Relaxed surfaces of Ti2Nb2C3 (R-3m)

Miller indices refer to the conventional cell with roughly a = 3.1 Å, c = 29.8 Å. A slab's termination, or an adsorbate's site, needn't be the most stable one. Unless it was free, the lattice is the bulk crystal's, which may come from another functional.

A (10-17) slab with H added as an adsorbate (C24HNb16Ti16), relaxed in r2SCAN with the first 28 atoms held:
57
Lattice="6.2257 0 0 -1.5564 11.7149 0 0 0 22.1801" pbc="T T F"
Nb 1.556 10.281 6.231
Nb 4.669 10.281 6.231
C 0 11.679 6.243
C 3.113 11.679 6.243
C 1.556 3.044 6.445
C 4.669 3.044 6.445
Ti 0 1.59 6.493
Ti 3.113 1.59 6.493
C 1.556 6.103 6.515
C 4.669 6.103 6.515
Ti 0 4.505 6.653
Ti 3.113 4.505 6.653
Nb 0 7.508 6.705
Nb 3.113 7.508 6.705
Nb 0 11.632 8.479
Nb 3.113 11.632 8.479
C 0 1.413 8.587
C 3.113 1.413 8.587
Ti 1.556 2.973 8.683
Ti 4.669 2.973 8.683
C 0 4.473 8.725
C 3.113 4.473 8.725
Ti 1.556 5.974 8.821
Ti 4.669 5.974 8.821
C 0 7.548 8.82
C 3.113 7.548 8.82
Nb 1.556 9.058 8.914
Nb 4.669 9.058 8.914
Nb -0.001 1.346 10.762
Nb 3.111 1.346 10.762
C 1.556 2.859 10.868
C 4.669 2.857 10.86
Ti 0 4.427 10.86
Ti 3.113 4.427 10.86
C 1.557 5.932 10.955
C 4.669 5.931 10.954
Ti 0 7.431 10.995
Ti 3.113 7.43 10.995
C 1.556 8.993 11.092
C 4.67 8.993 11.091
Nb 0.002 10.491 11.196
Nb 3.114 10.488 11.205
Nb 1.556 2.896 12.99
Nb 4.669 2.895 12.969
Ti 1.556 5.903 13.024
Ti 4.67 5.903 13.024
C 0 4.3 13.16
C 3.113 4.3 13.161
C 0.001 7.357 13.234
C 3.113 7.354 13.228
Ti 1.561 8.824 13.187
Ti 4.665 8.824 13.187
Nb -0.001 0.125 13.45
Nb 3.116 0.126 13.449
C 0.001 10.427 13.425
C 3.114 10.422 13.434
H 1.558 1.293 14.183

A (10-17) slab with H added as an adsorbate (C24HNb16Ti16), relaxed in r2SCAN with the first 28 atoms held:
57
Lattice="6.2257 0 0 -1.5564 11.7149 0 0 0 22.1801" pbc="T T F"
Nb 1.556 10.281 6.231
Nb 4.669 10.281 6.231
C 0 11.679 6.243
C 3.113 11.679 6.243
C 1.556 3.044 6.445
C 4.669 3.044 6.445
Ti 0 1.59 6.493
Ti 3.113 1.59 6.493
C 1.556 6.103 6.515
C 4.669 6.103 6.515
Ti 0 4.505 6.653
Ti 3.113 4.505 6.653
Nb 0 7.508 6.705
Nb 3.113 7.508 6.705
Nb 0 11.632 8.479
Nb 3.113 11.632 8.479
C 0 1.413 8.587
C 3.113 1.413 8.587
Ti 1.556 2.973 8.683
Ti 4.669 2.973 8.683
C 0 4.473 8.725
C 3.113 4.473 8.725
Ti 1.556 5.974 8.821
Ti 4.669 5.974 8.821
C 0 7.548 8.82
C 3.113 7.548 8.82
Nb 1.556 9.058 8.914
Nb 4.669 9.058 8.914
Nb -0.002 1.346 10.776
Nb 3.11 1.35 10.751
C 1.559 2.856 10.876
C 4.667 2.856 10.876
Ti -0.001 4.427 10.865
Ti 3.113 4.428 10.86
C 1.555 5.93 10.952
C 4.669 5.93 10.952
Ti 0 7.431 10.994
Ti 3.113 7.432 10.992
C 1.556 8.99 11.088
C 4.668 8.989 11.086
Nb 0.001 10.484 11.191
Nb 3.114 10.484 11.191
Nb 1.575 2.902 13.002
Nb 4.651 2.903 13.001
Ti 1.552 5.901 13.021
Ti 4.671 5.901 13.021
C 3.112 4.342 13.147
C -0.001 4.302 13.167
C 0 7.37 13.23
C 3.111 7.364 13.234
Ti 1.556 8.82 13.187
Ti 4.668 8.818 13.186
Nb 0 0.114 13.434
Nb 3.113 0.136 13.399
C -0.005 10.436 13.437
C 3.119 10.438 13.437
H 3.112 1.984 14.066

A (10-17) slab with H added as an adsorbate (C24HNb16Ti16), relaxed in HSE06+D4 with the first 28 atoms held:
57
Lattice="6.2257 0 0 -1.5564 11.7149 0 0 0 22.1801" pbc="T T F"
Nb 1.556 10.281 6.231
Nb 4.669 10.281 6.231
C 0 11.679 6.243
C 3.113 11.679 6.243
C 1.556 3.044 6.445
C 4.669 3.044 6.445
Ti 0 1.59 6.493
Ti 3.113 1.59 6.493
C 1.556 6.103 6.515
C 4.669 6.103 6.515
Ti 0 4.505 6.653
Ti 3.113 4.505 6.653
Nb 0 7.508 6.705
Nb 3.113 7.508 6.705
Nb 0 11.632 8.479
Nb 3.113 11.632 8.479
C 0 1.413 8.587
C 3.113 1.413 8.587
Ti 1.556 2.973 8.683
Ti 4.669 2.973 8.683
C 0 4.473 8.725
C 3.113 4.473 8.725
Ti 1.556 5.974 8.821
Ti 4.669 5.974 8.821
C 0 7.548 8.82
C 3.113 7.548 8.82
Nb 1.556 9.058 8.914
Nb 4.669 9.058 8.914
Nb -0.005 1.353 10.737
Nb 3.11 1.353 10.736
C 1.557 2.868 10.829
C 4.669 2.864 10.823
Ti -0.002 4.43 10.829
Ti 3.113 4.43 10.828
C 1.556 5.933 10.921
C 4.668 5.935 10.92
Ti 0 7.428 10.957
Ti 3.113 7.427 10.957
C 1.557 8.985 11.061
C 4.67 8.985 11.06
Nb 0.004 10.476 11.154
Nb 3.117 10.472 11.162
Nb 1.558 2.907 12.928
Nb 4.671 2.914 12.915
Ti 1.555 5.907 12.97
Ti 4.668 5.908 12.97
C 0.001 4.301 13.097
C 3.112 4.302 13.098
Ti 1.561 8.813 13.131
Ti 4.665 8.813 13.131
C 3.112 7.35 13.171
C -0.001 7.353 13.175
Nb -0.01 0.096 13.375
Nb 3.107 0.097 13.37
C -0.004 10.415 13.37
C 3.112 10.412 13.373
H 1.557 1.279 14.073
